Relaxed structures: Cm AlGa3N4(010) [wurtzite (11-20)] on Pbcn MgNb2O6(100)

1 cell of AlGa3N4(010) on 2 of MgNb2O6(100), with [001] along [010]; the film is strained by +3.8% and −2.4% in the plane and −0.5% along its normal. The learned potential PET-MAD placed the film on the substrate, for up to three pairs of terminations. DFT then relaxed up to 6 Å on each side of the interface, with the rest of the substrate held and the rest of the film rigid, and the same atoms of each slab alone.

The strained slab of Cm AlGa3N4(010) [wurtzite (11-20)] alone (12 Al, 36 Ga and 48 N atoms), relaxed in r2SCAN+rVV10:
96
Lattice="0 5.6844 0 -10.0287 0 0 0 0 30.72" pbc="T T F"
N -6.283 1.63 6.723
N -1.34 1.606 6.682
N -8.858 3.492 6.795
N -3.831 3.461 6.753
Ga -9.562 1.785 6.935
Ga -7.043 3.302 6.926
Ga -2.019 3.321 6.927
Al -4.526 1.81 6.96
Ga -1.932 0.64 8.229
Ga -6.932 0.65 8.228
Ga -4.428 4.487 8.246
N -8.869 0.602 8.282
N -3.873 0.685 8.301
Al -9.439 4.471 8.26
N -6.354 4.483 8.275
N -1.297 4.483 8.275
N -1.352 1.629 9.848
Ga -9.445 1.63 9.878
N -6.326 1.637 9.854
Al -4.434 1.629 9.885
N -8.902 3.536 9.873
Ga -6.953 3.501 9.874
N -3.865 3.465 9.866
Ga -1.924 3.504 9.877
N -8.875 0.613 11.434
Ga -6.934 0.673 11.425
N -3.884 0.684 11.437
Ga -1.936 0.665 11.423
Al -9.446 4.466 11.433
N -6.365 4.488 11.43
Ga -4.433 4.468 11.429
N -1.306 4.491 11.43
Ga -9.447 1.624 13
Al -4.431 1.621 12.999
N -1.354 1.645 12.999
N -6.321 1.651 12.999
N -8.898 3.529 12.999
Ga -6.95 3.507 12.998
N -3.867 3.456 13
Ga -1.925 3.517 12.999
N -8.881 0.613 14.572
Ga -6.939 0.675 14.571
N -3.884 0.686 14.572
Ga -1.936 0.665 14.571
Al -9.445 4.463 14.572
N -6.368 4.487 14.571
Ga -4.433 4.467 14.572
N -1.306 4.493 14.571
Ga -9.447 1.624 16.145
Al -4.431 1.621 16.144
N -1.354 1.645 16.144
N -6.321 1.651 16.144
N -8.898 3.529 16.144
Ga -6.95 3.507 16.143
N -3.867 3.456 16.145
Ga -1.925 3.517 16.143
N -8.881 0.613 17.717
Ga -6.939 0.675 17.716
N -3.884 0.686 17.717
Ga -1.936 0.665 17.716
Al -9.445 4.463 17.717
N -6.368 4.487 17.716
Ga -4.433 4.467 17.717
N -1.306 4.493 17.716
Ga -9.447 1.624 19.289
Al -4.431 1.621 19.289
N -1.354 1.645 19.289
N -6.321 1.651 19.288
N -8.898 3.529 19.289
Ga -6.95 3.507 19.288
N -3.867 3.456 19.29
Ga -1.925 3.517 19.288
Ga -6.942 0.663 20.833
Ga -1.94 0.657 20.838
Al -9.449 4.468 20.834
Ga -4.434 4.473 20.835
N -8.884 0.62 20.857
N -3.891 0.694 20.854
N -6.372 4.47 20.873
N -1.313 4.477 20.868
N -6.313 1.635 22.444
N -1.346 1.638 22.443
N -3.861 3.448 22.437
N -8.892 3.526 22.422
Ga -9.445 1.642 22.472
Al -4.426 1.634 22.455
Ga -6.952 3.479 22.488
Ga -1.923 3.489 22.488
Ga -7.041 0.469 23.776
Ga -2.03 0.452 23.78
Ga -4.548 4.643 23.769
Al -9.546 4.652 23.75
N -3.842 0.663 23.929
N -8.849 0.617 23.969
N -6.353 4.447 24.033
N -1.271 4.469 23.996
